Relaxed structures: amorphous Ta0.7P0.3O2.5 on GaN

The learned potential PET-MAD made the insulator by melting and quenching. DFT then relaxed each cell, the stacks only partly.

A periodic stack with two interfaces, and hydrogen caps where the channel is cut (Ga120H18N120O84P9Ta21), relaxed in r2SCAN:
372
Lattice="9.5674 5.5237 0 -9.5674 5.5237 0 0 0 46.4551" pbc="T T T"
Ga -0.023 0.031 -0.003
Ga 4.78 2.775 0.014
Ga 0.006 5.538 0.039
Ga 3.211 5.52 0.02
Ga 6.427 5.494 0.049
Ga 4.855 8.239 0.014
Ga -1.533 2.785 0.132
Ga -1.579 8.27 0.111
N -7.954 4.625 0.526
N -4.768 4.563 0.639
N 1.603 4.615 0.639
N -3.208 7.336 0.587
N -6.364 7.359 0.644
N 3.196 7.373 0.573
N -3.118 1.802 0.697
N 0.077 1.859 0.652
N -1.57 4.644 0.707
N 4.815 4.613 0.664
N 0.024 7.367 0.726
N -1.551 10.103 0.704
Ga -7.969 4.608 2.545
Ga 0.017 1.845 2.599
Ga -4.782 4.6 2.58
Ga -1.593 4.618 2.622
Ga 1.591 4.602 2.588
Ga 4.789 4.604 2.603
Ga -6.38 7.363 2.583
Ga -3.198 7.356 2.576
Ga 0.006 7.363 2.629
Ga 3.188 7.368 2.568
Ga 6.386 7.358 2.619
Ga -1.587 10.127 2.623
N 0 0 3.237
N -4.784 2.762 3.237
N -1.595 2.762 3.237
N 1.595 2.762 3.237
N 4.784 2.762 3.237
N -6.378 5.524 3.237
N -3.189 5.524 3.237
N 0 5.524 3.237
N 3.189 5.524 3.237
N 6.378 5.524 3.237
N -1.595 8.286 3.237
N 1.595 8.286 3.237
Ga 0 0 5.194
Ga -4.784 2.762 5.194
Ga -1.595 2.762 5.194
Ga 1.595 2.762 5.194
Ga 4.784 2.762 5.194
Ga -6.378 5.524 5.194
Ga -3.189 5.524 5.194
Ga 0 5.524 5.194
Ga 3.189 5.524 5.194
Ga 6.378 5.524 5.194
Ga -1.595 8.286 5.194
Ga 1.595 8.286 5.194
N -3.189 1.841 5.835
N 0 1.841 5.835
N 3.189 1.841 5.835
N -7.973 4.603 5.835
N -4.784 4.603 5.835
N -1.595 4.603 5.835
N 1.595 4.603 5.835
N 4.784 4.603 5.835
N 7.973 4.603 5.835
N -3.189 7.365 5.835
N 0 7.365 5.835
N 3.189 7.365 5.835
Ga -3.189 1.841 7.792
Ga 0 1.841 7.792
Ga 3.189 1.841 7.792
Ga -7.973 4.603 7.792
Ga -4.784 4.603 7.792
Ga -1.595 4.603 7.792
Ga 1.595 4.603 7.792
Ga 4.784 4.603 7.792
Ga 7.973 4.603 7.792
Ga -3.189 7.365 7.792
Ga 0 7.365 7.792
Ga 3.189 7.365 7.792
N 0 0 8.432
N -4.784 2.762 8.432
N -1.595 2.762 8.432
N 1.595 2.762 8.432
N 4.784 2.762 8.432
N -6.378 5.524 8.432
N -3.189 5.524 8.432
N 0 5.524 8.432
N 3.189 5.524 8.432
N 6.378 5.524 8.432
N -1.595 8.286 8.432
N 1.595 8.286 8.432
Ga 0 0 10.389
Ga -4.784 2.762 10.389
Ga -1.595 2.762 10.389
Ga 1.595 2.762 10.389
Ga 4.784 2.762 10.389
Ga -6.378 5.524 10.389
Ga -3.189 5.524 10.389
Ga 0 5.524 10.389
Ga 3.189 5.524 10.389
Ga 6.378 5.524 10.389
Ga -1.595 8.286 10.389
Ga 1.595 8.286 10.389
N -3.189 1.841 11.029
N 0 1.841 11.029
N 3.189 1.841 11.029
N -7.973 4.603 11.029
N -4.784 4.603 11.029
N -1.595 4.603 11.029
N 1.595 4.603 11.029
N 4.784 4.603 11.029
N 7.973 4.603 11.029
N -3.189 7.365 11.029
N 0 7.365 11.029
N 3.189 7.365 11.029
H -3.189 1.841 12.049
H 0 1.841 12.049
H 3.189 1.841 12.049
H -7.973 4.603 12.049
H -1.595 4.603 12.049
H 4.784 4.603 12.049
H -3.189 7.365 12.049
H 0 7.365 12.049
H 3.189 7.365 12.049
H -3.189 1.841 16.009
H 0 1.841 16.009
H 3.189 1.841 16.009
H -7.973 4.603 16.009
H -1.595 4.603 16.009
H 4.784 4.603 16.009
H -3.189 7.365 16.009
H 0 7.365 16.009
H 3.189 7.365 16.009
N -3.189 1.841 17.029
N 0 1.841 17.029
N 3.189 1.841 17.029
N -7.973 4.603 17.029
N -4.784 4.603 17.029
N -1.595 4.603 17.029
N 1.595 4.603 17.029
N 4.784 4.603 17.029
N 7.973 4.603 17.029
N -3.189 7.365 17.029
N 0 7.365 17.029
N 3.189 7.365 17.029
Ga 0 0 17.669
Ga -4.784 2.762 17.669
Ga -1.595 2.762 17.669
Ga 1.595 2.762 17.669
Ga 4.784 2.762 17.669
Ga -6.378 5.524 17.669
Ga -3.189 5.524 17.669
Ga 0 5.524 17.669
Ga 3.189 5.524 17.669
Ga 6.378 5.524 17.669
Ga -1.595 8.286 17.669
Ga 1.595 8.286 17.669
N 0 0 19.626
N -4.784 2.762 19.626
N -1.595 2.762 19.626
N 1.595 2.762 19.626
N 4.784 2.762 19.626
N -6.378 5.524 19.626
N -3.189 5.524 19.626
N 0 5.524 19.626
N 3.189 5.524 19.626
N 6.378 5.524 19.626
N -1.595 8.286 19.626
N 1.595 8.286 19.626
Ga -3.189 1.841 20.266
Ga 0 1.841 20.266
Ga 3.189 1.841 20.266
Ga -7.973 4.603 20.266
Ga -4.784 4.603 20.266
Ga -1.595 4.603 20.266
Ga 1.595 4.603 20.266
Ga 4.784 4.603 20.266
Ga 7.973 4.603 20.266
Ga -3.189 7.365 20.266
Ga 0 7.365 20.266
Ga 3.189 7.365 20.266
N -3.189 1.841 22.223
N 0 1.841 22.223
N 3.189 1.841 22.223
N -7.973 4.603 22.223
N -4.784 4.603 22.223
N -1.595 4.603 22.223
N 1.595 4.603 22.223
N 4.784 4.603 22.223
N 7.973 4.603 22.223
N -3.189 7.365 22.223
N 0 7.365 22.223
N 3.189 7.365 22.223
Ga 0 0 22.863
Ga -4.784 2.762 22.863
Ga -1.595 2.762 22.863
Ga 1.595 2.762 22.863
Ga 4.784 2.762 22.863
Ga -6.378 5.524 22.863
Ga -3.189 5.524 22.863
Ga 0 5.524 22.863
Ga 3.189 5.524 22.863
Ga 6.378 5.524 22.863
Ga -1.595 8.286 22.863
Ga 1.595 8.286 22.863
N 0 0 24.82
N -4.784 2.762 24.82
N -1.595 2.762 24.82
N 1.595 2.762 24.82
N 4.784 2.762 24.82
N -6.378 5.524 24.82
N -3.189 5.524 24.82
N 0 5.524 24.82
N 3.189 5.524 24.82
N 6.378 5.524 24.82
N -1.595 8.286 24.82
N 1.595 8.286 24.82
Ga -1.589 4.605 25.427
Ga 4.785 4.606 25.434
Ga 0.007 1.833 25.466
Ga -7.974 4.604 25.453
Ga -4.801 4.603 25.464
Ga 1.589 4.6 25.45
Ga 7.97 4.601 25.502
Ga -6.383 7.355 25.48
Ga -3.184 7.378 25.457
Ga -0.015 7.375 25.5
Ga 3.185 7.376 25.464
Ga 6.368 7.359 25.46
N -1.604 4.606 27.349
N 4.763 4.611 27.35
N 0.005 1.812 27.429
N -4.838 4.61 27.411
N 1.566 4.6 27.378
N -6.408 7.329 27.446
N -3.203 7.395 27.398
N 3.157 7.393 27.423
N 6.345 7.356 27.402
N 1.567 10.119 27.365
N 7.946 4.611 27.474
N -0.067 7.395 27.487
Ga -1.592 2.748 27.938
Ga -3.215 5.55 27.906
Ga 3.188 5.531 27.942
Ga 4.745 2.771 27.994
Ga -0.042 5.529 28.024
Ga 1.583 2.752 28.067
Ga -6.436 5.49 28.105
Ga 6.326 5.529 28.064
Ga 1.556 8.298 28.057
Ga 4.75 8.287 28.07
Ga -0.005 11.022 28.072
Ga -1.668 8.31 28.204
O -3.132 5.411 29.727
O -1.66 2.856 29.768
O 4.773 2.95 29.793
O 3.075 5.541 29.774
O -4.613 2.891 29.904
O 1.622 2.976 29.9
O 6.116 5.353 29.898
O 0.154 5.498 29.868
O 1.493 8.589 29.896
O 0.252 10.797 29.913
O -6.795 5.245 29.953
O -2.073 8.487 30.046
Ta -3.075 3.76 30.509
P 1.493 10.038 30.455
Ta 1.665 4.701 30.58
Ta 6.04 3.784 30.858
O 1.431 9.962 31.987
O -2.585 4.18 32.22
O 4.534 3.083 32.306
O 1.918 5.02 32.39
O 6.63 4.75 32.597
O -3.829 6.519 32.749
P -4.743 7.604 33.4
O 1.079 7.595 33.385
O -0.685 10.59 33.519
O -0.511 5.268 33.57
Ta -2.351 5.501 33.606
O -1.673 7.582 33.706
P 7.377 5.315 33.803
Ta 0.815 9.341 33.849
O -5.941 6.81 34.003
Ta 1.343 5.742 34.084
O 7.032 6.769 34.072
O -3.251 4.035 34.499
O -4.088 8.294 34.596
O -7.146 4.277 34.67
O 1.749 3.972 34.803
O 3.012 6.315 34.869
O 1.125 1.001 35.041
O -0.818 2.954 35.052
O 7.087 4.562 35.127
Ta -2.204 8.142 35.341
O -2.856 6.231 35.36
O -0.174 8.743 35.52
Ta -2.65 2.665 35.59
Ta -6.631 5.897 35.629
Ta 0.871 2.689 35.767
O 0.499 6.14 35.849
O 5.138 7.582 35.946
O -5.024 5.469 36.538
O 2.768 2.162 36.596
Ta 3.739 6.58 36.594
O -2.557 4.137 37.036
O 3.956 4.734 36.979
O -2.019 1.475 37.11
O 2.269 7.633 37.122
O -7.662 5.174 37.197
O -1.662 7.227 37.16
Ta 0.346 7.4 37.228
Ta -3.279 5.852 37.333
O -4.077 7.831 37.331
O 0.148 2.951 37.536
Ta 3.926 3.073 37.964
O 0.288 9.116 38.265
P 1.044 10.421 38.423
O 4.492 6.898 38.495
O -0.006 0.471 38.635
Ta -1.117 2.084 38.608
O 2.134 3.873 38.788
O 0.458 6.3 38.761
O -3.914 5.583 39.094
O -6.085 7.031 39.095
O -2.97 2.425 39.393
O 4.605 3.977 39.639
O -7.564 4.817 39.624
O -0.824 3.996 39.672
P 5.123 7.653 39.652
O -5.221 3.417 39.942
Ta 1.203 4.941 39.864
Ta -5.684 5.409 39.905
O -1.905 8.183 40.422
O -0.681 1.836 40.683
O 2.602 5.687 40.782
O 5.08 6.711 40.904
P -0.685 3.302 41.101
Ta 4.43 4.884 41.201
O 0.692 3.875 41.5
O -5.703 5.98 41.631
O 5.925 4.2 42.02
O -1.738 3.726 42.076
Ta -2.139 8.403 42.11
O 3.352 3.856 42.575
O -4.238 4.057 42.563
O -0.366 7.408 42.648
O -3.368 7.041 42.689
O -1.237 10.089 42.79
O 7.294 6.822 43.091
Ta -4.598 5.722 43.28
Ta -2.885 3.096 43.667
P 7.866 5.586 43.819
P 3.272 3.756 44.101
P -0.105 7.345 44.148
O 1.994 3.039 44.58
O 4.504 2.955 44.619
O -3.234 5.083 44.604
O 3.311 5.202 44.649
O -5.941 5.685 44.592
O 1.152 8.132 44.598
O -0.478 0.413 44.688
O 6.717 5.066 44.717
O -0.002 5.895 44.659
O 5.296 7.944 44.72
O -1.386 8.03 44.741
O -1.443 3.152 44.822
Ga 1.64 2.783 46.42
Ga -6.314 5.535 46.387
Ga -3.162 5.461 46.426
Ga 1.569 8.28 46.428

A periodic stack with two interfaces, and hydrogen caps where the channel is cut (Ga120H18N120O84P9Ta21), relaxed in r2SCAN:
372
Lattice="9.5674 5.5237 0 -9.5674 5.5237 0 0 0 46.2312" pbc="T T T"
Ga 3.174 5.52 0.046
Ga 9.465 5.545 -0.003
Ga -1.612 8.271 0.019
Ga 1.59 8.326 0.021
Ga 4.779 8.264 0.011
Ga -3.2 5.479 0.12
Ga -4.748 8.22 0.133
N 0.008 1.866 0.596
N -4.819 4.581 0.645
N 1.576 4.599 0.611
N -8.022 4.659 0.599
N 6.385 7.326 0.606
N 0.009 7.37 0.609
N 3.174 7.38 0.638
N -1.567 4.613 0.662
N 4.742 4.558 0.684
N 7.905 4.576 0.651
N -3.151 7.314 0.731
N -6.379 7.355 0.695
Ga 0.005 1.848 2.569
Ga 3.185 1.839 2.609
Ga -7.979 4.618 2.571
Ga -4.795 4.602 2.598
Ga -1.584 4.605 2.603
Ga 1.59 4.599 2.576
Ga 4.78 4.598 2.614
Ga 7.959 4.599 2.594
Ga -3.18 7.361 2.641
Ga 0 7.364 2.578
Ga 3.188 7.37 2.595
Ga 6.382 7.357 2.573
N 0 0 3.237
N -4.784 2.762 3.237
N -1.595 2.762 3.237
N 1.595 2.762 3.237
N 4.784 2.762 3.237
N -6.378 5.524 3.237
N -3.189 5.524 3.237
N 0 5.524 3.237
N 3.189 5.524 3.237
N 6.378 5.524 3.237
N -1.595 8.286 3.237
N 1.595 8.286 3.237
Ga 0 0 5.194
Ga -4.784 2.762 5.194
Ga -1.595 2.762 5.194
Ga 1.595 2.762 5.194
Ga 4.784 2.762 5.194
Ga -6.378 5.524 5.194
Ga -3.189 5.524 5.194
Ga 0 5.524 5.194
Ga 3.189 5.524 5.194
Ga 6.378 5.524 5.194
Ga -1.595 8.286 5.194
Ga 1.595 8.286 5.194
N -3.189 1.841 5.834
N 0 1.841 5.834
N 3.189 1.841 5.834
N -7.973 4.603 5.834
N -4.784 4.603 5.834
N -1.595 4.603 5.834
N 1.595 4.603 5.834
N 4.784 4.603 5.834
N 7.973 4.603 5.834
N -3.189 7.365 5.834
N 0 7.365 5.834
N 3.189 7.365 5.834
Ga -3.189 1.841 7.792
Ga 0 1.841 7.792
Ga 3.189 1.841 7.792
Ga -7.973 4.603 7.792
Ga -4.784 4.603 7.792
Ga -1.595 4.603 7.792
Ga 1.595 4.603 7.792
Ga 4.784 4.603 7.792
Ga 7.973 4.603 7.792
Ga -3.189 7.365 7.792
Ga 0 7.365 7.792
Ga 3.189 7.365 7.792
N 0 0 8.432
N -4.784 2.762 8.432
N -1.595 2.762 8.432
N 1.595 2.762 8.432
N 4.784 2.762 8.432
N -6.378 5.524 8.432
N -3.189 5.524 8.432
N 0 5.524 8.432
N 3.189 5.524 8.432
N 6.378 5.524 8.432
N -1.595 8.286 8.432
N 1.595 8.286 8.432
Ga 0 0 10.389
Ga -4.784 2.762 10.389
Ga -1.595 2.762 10.389
Ga 1.595 2.762 10.389
Ga 4.784 2.762 10.389
Ga -6.378 5.524 10.389
Ga -3.189 5.524 10.389
Ga 0 5.524 10.389
Ga 3.189 5.524 10.389
Ga 6.378 5.524 10.389
Ga -1.595 8.286 10.389
Ga 1.595 8.286 10.389
N -3.189 1.841 11.029
N 0 1.841 11.029
N 3.189 1.841 11.029
N -7.973 4.603 11.029
N -4.784 4.603 11.029
N -1.595 4.603 11.029
N 1.595 4.603 11.029
N 4.784 4.603 11.029
N 7.973 4.603 11.029
N -3.189 7.365 11.029
N 0 7.365 11.029
N 3.189 7.365 11.029
H -3.189 1.841 12.049
H 0 1.841 12.049
H 3.189 1.841 12.049
H -7.973 4.603 12.049
H -1.595 4.603 12.049
H 4.784 4.603 12.049
H -3.189 7.365 12.049
H 0 7.365 12.049
H 3.189 7.365 12.049
H -3.189 1.841 16.009
H 0 1.841 16.009
H 3.189 1.841 16.009
H -7.973 4.603 16.009
H -1.595 4.603 16.009
H 4.784 4.603 16.009
H -3.189 7.365 16.009
H 0 7.365 16.009
H 3.189 7.365 16.009
N -3.189 1.841 17.029
N 0 1.841 17.029
N 3.189 1.841 17.029
N -7.973 4.603 17.029
N -4.784 4.603 17.029
N -1.595 4.603 17.029
N 1.595 4.603 17.029
N 4.784 4.603 17.029
N 7.973 4.603 17.029
N -3.189 7.365 17.029
N 0 7.365 17.029
N 3.189 7.365 17.029
Ga 0 0 17.669
Ga -4.784 2.762 17.669
Ga -1.595 2.762 17.669
Ga 1.595 2.762 17.669
Ga 4.784 2.762 17.669
Ga -6.378 5.524 17.669
Ga -3.189 5.524 17.669
Ga 0 5.524 17.669
Ga 3.189 5.524 17.669
Ga 6.378 5.524 17.669
Ga -1.595 8.286 17.669
Ga 1.595 8.286 17.669
N 0 0 19.626
N -4.784 2.762 19.626
N -1.595 2.762 19.626
N 1.595 2.762 19.626
N 4.784 2.762 19.626
N -6.378 5.524 19.626
N -3.189 5.524 19.626
N 0 5.524 19.626
N 3.189 5.524 19.626
N 6.378 5.524 19.626
N -1.595 8.286 19.626
N 1.595 8.286 19.626
Ga -3.189 1.841 20.266
Ga 0 1.841 20.266
Ga 3.189 1.841 20.266
Ga -7.973 4.603 20.266
Ga -4.784 4.603 20.266
Ga -1.595 4.603 20.266
Ga 1.595 4.603 20.266
Ga 4.784 4.603 20.266
Ga 7.973 4.603 20.266
Ga -3.189 7.365 20.266
Ga 0 7.365 20.266
Ga 3.189 7.365 20.266
N -3.189 1.841 22.223
N 0 1.841 22.223
N 3.189 1.841 22.223
N -7.973 4.603 22.223
N -4.784 4.603 22.223
N -1.595 4.603 22.223
N 1.595 4.603 22.223
N 4.784 4.603 22.223
N 7.973 4.603 22.223
N -3.189 7.365 22.223
N 0 7.365 22.223
N 3.189 7.365 22.223
Ga 0 0 22.863
Ga -4.784 2.762 22.863
Ga -1.595 2.762 22.863
Ga 1.595 2.762 22.863
Ga 4.784 2.762 22.863
Ga -6.378 5.524 22.863
Ga -3.189 5.524 22.863
Ga 0 5.524 22.863
Ga 3.189 5.524 22.863
Ga 6.378 5.524 22.863
Ga -1.595 8.286 22.863
Ga 1.595 8.286 22.863
N 0 0 24.82
N -4.784 2.762 24.82
N -1.595 2.762 24.82
N 1.595 2.762 24.82
N 4.784 2.762 24.82
N -6.378 5.524 24.82
N -3.189 5.524 24.82
N 0 5.524 24.82
N 3.189 5.524 24.82
N 6.378 5.524 24.82
N -1.595 8.286 24.82
N 1.595 8.286 24.82
Ga -3.183 1.839 25.429
Ga -4.779 4.605 25.431
Ga -1.593 4.6 25.442
Ga -0.003 1.854 25.481
Ga -7.962 4.602 25.474
Ga 1.597 4.6 25.472
Ga 4.783 4.604 25.478
Ga 7.974 4.606 25.484
Ga -6.37 7.361 25.475
Ga -3.196 7.373 25.454
Ga 0.007 7.372 25.505
Ga 3.163 7.361 25.472
N 6.38 7.358 27.339
N -7.926 4.632 27.415
N -4.74 4.586 27.357
N -1.585 4.606 27.37
N 1.598 4.592 27.416
N 4.782 4.612 27.433
N -6.342 7.343 27.422
N -3.206 7.389 27.386
N 3.102 7.363 27.421
N -0.023 1.891 27.451
N 7.994 4.618 27.454
N 0.01 7.381 27.501
Ga 4.755 8.261 27.907
Ga 0.037 0.035 28.03
Ga -1.658 2.782 28.033
Ga -6.297 5.505 28.042
Ga -3.172 5.538 27.969
Ga 0.009 5.505 28.02
Ga 1.618 2.745 28.079
Ga 4.793 2.774 28.08
Ga 3.177 5.533 28.07
Ga 6.377 5.543 28.051
Ga -1.614 8.29 28.071
Ga 1.585 8.357 28.194
O 4.625 7.92 29.665
O 0.379 0.242 29.808
O 2.04 2.694 29.841
O -5.79 5.267 29.831
O -2.892 5.711 29.783
O -2.156 3.014 29.89
O -0.161 5.176 29.858
O 3.139 5.232 29.906
O 6.327 5.841 29.854
O -1.921 8.225 29.871
O 4.854 2.846 30.005
O 1.449 8.846 29.999
Ta 5.923 7.369 30.844
Ta 3.258 3.7 30.89
Ta -1.551 4.661 30.899
Ta -3.059 7.429 31.101
Ta 1.147 10.291 31.148
P -5.264 5.064 31.283
O -4.128 4.045 31.512
O -4.725 6.434 31.768
O -6.592 4.739 32.029
O -1.91 6.154 32.013
O -0.598 3.389 32.059
O 7.307 6.41 32.246
O 4.687 6.951 32.162
O -0.281 9.68 32.159
O 0.776 1.157 32.255
O 1.869 3.418 32.352
O 4.198 4.4 32.419
O -2.873 8.768 32.395
P 0.618 2.595 32.68
Ta 7.655 4.791 33.017
O 2.347 6.681 33.401
Ta 4.313 5.872 33.672
O 0.338 2.651 34.212
O 5.994 5.05 34.322
O 0.491 5.239 34.412
P 1.793 5.977 34.632
O -1.154 10.259 34.735
O 4.733 7.466 34.762
O 3.005 5.061 35.001
O -2.226 2.916 35.297
Ta -0.528 3.777 35.577
O -1.834 5.424 35.707
O 1.673 7.008 35.839
Ta 7.074 4.936 36.176
Ta -3.891 2.536 36.284
O -4.011 4.516 36.563
O 5.793 6.141 36.686
P -2.903 5.517 36.784
O 0.522 4.942 36.905
O -0.233 2.625 36.997
O -3.593 6.83 37.031
O -3.042 9.079 37.226
O 8.357 5.669 37.34
O 4.116 8.126 37.533
Ta 1.262 6.43 37.632
O -0.548 7.324 37.618
O -2.731 2.585 37.876
O -2.05 5.275 38.143
O 2.775 5.303 38.147
O 3.89 3.142 38.445
Ta -1.204 1.694 38.464
Ta -3.846 8.026 38.688
P -1.167 6.468 38.761
O 2.242 7.747 39.006
P 3.736 8.155 39.019
P 3.112 4.244 39.19
O 0.064 5.914 39.434
O 0.465 1.379 39.518
O -5.698 4.09 39.555
O -2.134 7.305 39.562
O -4.661 6.503 39.666
O 1.855 3.653 39.792
O 6.016 3.937 39.801
O 7.209 6.299 39.802
O 4.664 7.269 39.853
O -1.157 3.27 39.955
O 3.873 4.867 40.328
Ta 0.382 2.803 40.732
Ta 5.719 5.647 40.698
Ta -5.322 5.375 41.007
O -6.671 6.627 41.737
O -6.644 3.949 41.926
O -3.916 4.415 41.897
O 6.896 4.801 42.02
O 0.418 4.411 42.132
O -0.006 1.608 42.181
O -4.313 6.945 42.234
O 0.954 6.873 42.261
O 0.03 9.874 42.273
O -2.638 1.769 42.376
O 4.615 6.159 42.384
O -1.408 6.11 42.484
Ta 1.435 8.728 42.635
Ta 8.344 5.809 42.737
P 0.068 5.706 42.815
O 4.071 3.835 43.009
Ta -3.205 3.272 43.307
Ta -6.134 7.438 43.416
Ta -2.917 6.91 43.489
P 4.441 5.217 43.566
O 0.211 5.648 44.336
O 2.032 2.693 44.389
O -4.582 2.782 44.402
O -1.712 3.16 44.424
O 5.752 5.214 44.415
O -6.299 5.813 44.374
O -1.826 8.118 44.418
O 1.603 8.647 44.438
O -3.154 5.334 44.459
O 3.284 5.723 44.452
O 8.68 5.729 44.54
O -4.482 7.694 44.601
Ga -1.59 2.779 46.214
Ga 1.633 2.755 46.185
Ga -6.388 5.547 46.187
Ga 0.006 5.529 46.191
Ga 6.306 5.47 46.193
